Relaxed surfaces of NbB (I41/amd)

Miller indices refer to the conventional cell with roughly a = 3.2 Å, c = 17.5 Å. A slab's termination, or an adsorbate's site, needn't be the most stable one. Unless it was free, the lattice is the bulk crystal's, which may come from another functional.

A (001) slab (4 B and 4 Nb atoms), relaxed in r2SCAN:
8
Lattice="3.2268 0 0 0 3.2268 0 0 0 21.7293" pbc="T T F"
Nb 1.613 2.42 7.416
B 0 0.807 8.189
B 1.613 0.807 9.131
Nb 0 2.42 9.914
Nb 1.613 0.807 11.815
B 0 2.42 12.598
B 0 0.807 13.54
Nb 1.613 2.42 14.314

A (001) slab with H added as an adsorbate (16 B, 1 H and 16 Nb atoms), relaxed in r2SCAN with the first 16 atoms held:
33
Lattice="6.4537 0 0 0 6.4537 0 0 0 21.7293" pbc="T T F"
Nb 1.613 2.42 6.166
Nb 4.84 2.42 6.166
Nb 1.613 5.647 6.166
Nb 4.84 5.647 6.166
B 0 0.807 6.939
B 3.227 0.807 6.939
B 0 4.034 6.939
B 3.227 4.034 6.939
B 1.613 0.807 7.881
B 4.84 0.807 7.881
B 1.613 4.034 7.881
B 4.84 4.034 7.881
Nb 0 2.42 8.664
Nb 3.227 2.42 8.664
Nb 0 5.647 8.664
Nb 3.227 5.647 8.664
Nb 1.614 0.807 10.529
Nb 4.84 0.806 10.54
Nb 1.614 4.033 10.567
Nb 4.84 4.033 10.584
B 0.011 2.424 11.353
B 3.217 2.424 11.354
B 0.011 5.643 11.354
B 3.217 5.643 11.354
B 3.23 0.807 12.242
B 6.451 0.807 12.241
B 0.024 4.033 12.336
B 3.203 4.033 12.336
Nb 4.841 2.359 13.048
Nb 4.841 5.708 13.048
Nb 1.614 2.277 13.135
Nb 1.614 5.79 13.136
H 1.613 0.807 14.437

A (001) slab with H added as an adsorbate (16 B, 1 H and 16 Nb atoms), relaxed in r2SCAN with the first 16 atoms held:
33
Lattice="6.4537 0 0 0 6.4537 0 0 0 21.7293" pbc="T T F"
Nb 1.613 2.42 6.166
Nb 4.84 2.42 6.166
Nb 1.613 5.647 6.166
Nb 4.84 5.647 6.166
B 0 0.807 6.939
B 3.227 0.807 6.939
B 0 4.034 6.939
B 3.227 4.034 6.939
B 1.613 0.807 7.881
B 4.84 0.807 7.881
B 1.613 4.034 7.881
B 4.84 4.034 7.881
Nb 0 2.42 8.664
Nb 3.227 2.42 8.664
Nb 0 5.647 8.664
Nb 3.227 5.647 8.664
Nb 1.625 0.816 10.561
Nb 4.829 0.816 10.56
Nb 1.625 4.024 10.561
Nb 4.829 4.024 10.56
B 0 2.42 11.295
B 0 5.647 11.306
B 3.227 5.647 11.315
B 3.227 2.42 11.384
B 0 0.795 12.249
B 0 4.045 12.249
B 3.227 0.827 12.323
B 3.227 4.013 12.323
Nb 1.623 5.647 13.017
Nb 4.831 5.647 13.017
Nb 1.47 2.42 13.136
Nb 4.984 2.42 13.136
H 0 2.42 14.459

A (001) slab with N added as an adsorbate (16 B, 1 N and 16 Nb atoms), relaxed in r2SCAN with the first 16 atoms held:
33
Lattice="6.4537 0 0 0 6.4537 0 0 0 21.7293" pbc="T T F"
Nb 1.613 2.42 6.166
Nb 4.84 2.42 6.166
Nb 1.613 5.647 6.166
Nb 4.84 5.647 6.166
B 0 0.807 6.939
B 3.227 0.807 6.939
B 0 4.034 6.939
B 3.227 4.034 6.939
B 1.613 0.807 7.881
B 4.84 0.807 7.881
B 1.613 4.034 7.881
B 4.84 4.034 7.881
Nb 0 2.42 8.664
Nb 3.227 2.42 8.664
Nb 0 5.647 8.664
Nb 3.227 5.647 8.664
Nb 1.647 0.807 10.536
Nb 4.806 0.807 10.536
Nb 1.632 4.034 10.582
Nb 4.821 4.034 10.582
B 0 2.444 11.253
B 0 5.623 11.253
B 3.227 2.427 11.384
B 3.227 5.64 11.383
B 0 0.807 12.133
B 3.227 0.807 12.344
B 0 4.034 12.305
B 3.227 4.034 12.356
Nb 1.531 2.332 13.043
Nb 4.923 2.332 13.043
Nb 1.531 5.735 13.043
Nb 4.923 5.735 13.043
N 0 0.806 13.68
